Relaxed structures from a DFT study of rutile TiO2 with 1 Al for Ti and 1 interstitial H in 8 formula units; lowest arrangement found, (101) film clamped to the lattice of IrO2

They can include metastable forms, forms that only their symmetry keeps from distorting, and reference structures, such as a clean host or a free molecule. Many lattices were held, and may come from another functional. Learned potentials proposed many of the starting structures, and made any amorphous part.

A crystal, started in the rutile structure (1 Al, 1 H, 16 O and 7 Ti atoms), relaxed in PBEsol while clamped as a (101) film:
25
Lattice="4.7135 4.4411 -0.2071 4.648 -4.3857 -0.2207 -4.9805 -0.0274 -5.6632" pbc="T T T"
O 2.812 -1.177 -5.953
H 2.228 -0.36 -5.942
O 1.293 1.13 -5.942
Ti -0.368 -0.043 -5.835
O -3.39 1.217 -5.685
O 3.675 0.914 -4.579
Ti 2.197 2.122 -4.593
Al 2.117 -2.242 -4.496
O 0.631 -1.004 -4.436
O -1.059 0.905 -4.36
O 0.676 3.395 -4.436
O 3.054 -1.314 -3.104
Ti 4.545 -0.066 -3.146
O 3.071 3.094 -3.069
O 1.353 -3.201 -3.036
Ti -0.161 -0.126 -2.962
O 1.376 1.202 -3.01
Ti 2.291 -2.323 -1.694
O 5.463 -0.969 -1.709
Ti 2.227 2.108 -1.668
O 3.791 -3.52 -1.622
O 3.795 0.934 -1.622
O 0.794 -1.016 -1.498
O 3.184 -1.305 -0.155
Ti 0.23 -0.004 -0.011

A crystal, started in the rutile structure (1 Al, 1 H, 16 O and 7 Ti atoms), relaxed in r2SCAN+rVV10 while clamped as a (101) film:
25
Lattice="4.7046 4.4443 -0.2088 4.6429 -4.3898 -0.2196 -4.9606 -0.0279 -5.6765" pbc="T T T"
O 2.828 -1.195 -5.961
O 1.289 1.147 -5.959
H 2.255 -0.394 -5.949
Ti -0.352 -0.039 -5.843
Ti -4.732 -0.024 -5.683
O -3.374 1.222 -5.696
O 3.673 0.911 -4.594
Ti 2.2 2.131 -4.604
Al 2.122 -2.251 -4.502
O 0.647 -1.003 -4.448
O -1.054 0.905 -4.373
O 0.686 3.402 -4.449
Ti 4.536 -0.071 -3.151
O 3.053 -1.32 -3.119
O 3.074 3.096 -3.078
O 1.357 -3.199 -3.048
Ti -0.149 -0.127 -2.968
O 1.379 1.205 -3.017
Ti 2.285 -2.327 -1.696
O 5.462 -0.967 -1.715
Ti 2.228 2.11 -1.67
O 3.785 -3.526 -1.626
O 3.789 0.932 -1.628
O 0.799 -1.01 -1.5
O 3.183 -1.307 -0.156

A crystal, started in the rutile structure (1 Al, 1 H, 16 O and 7 Ti atoms), relaxed in LDA while clamped as a (101) film:
25
Lattice="4.6821 4.3902 -0.2182 4.6288 -4.3423 -0.2284 -4.9389 -0.0267 -5.6076" pbc="T T T"
O 2.8 -1.156 -5.918
H 2.215 -0.326 -5.91
O 1.312 1.086 -5.903
Ti -0.338 -0.045 -5.788
Ti -4.722 -0.044 -5.617
O -3.352 1.189 -5.633
O 3.672 0.906 -4.559
Ti 2.191 2.095 -4.55
Al 2.12 -2.221 -4.466
O 0.631 -1.01 -4.404
O 0.669 3.337 -4.404
O -1.039 0.902 -4.327
O 3.04 -1.294 -3.09
Ti 4.551 -0.048 -3.131
O 3.047 3.062 -3.053
O 1.362 -3.181 -3.017
O 1.38 1.17 -2.995
Ti -0.154 -0.121 -2.937
Ti 2.306 -2.273 -1.681
O 5.429 -0.98 -1.706
O 3.786 -3.48 -1.621
O 3.784 0.929 -1.621
Ti 2.218 2.078 -1.646
O 0.785 -1.024 -1.488
O 3.156 -1.288 -0.164
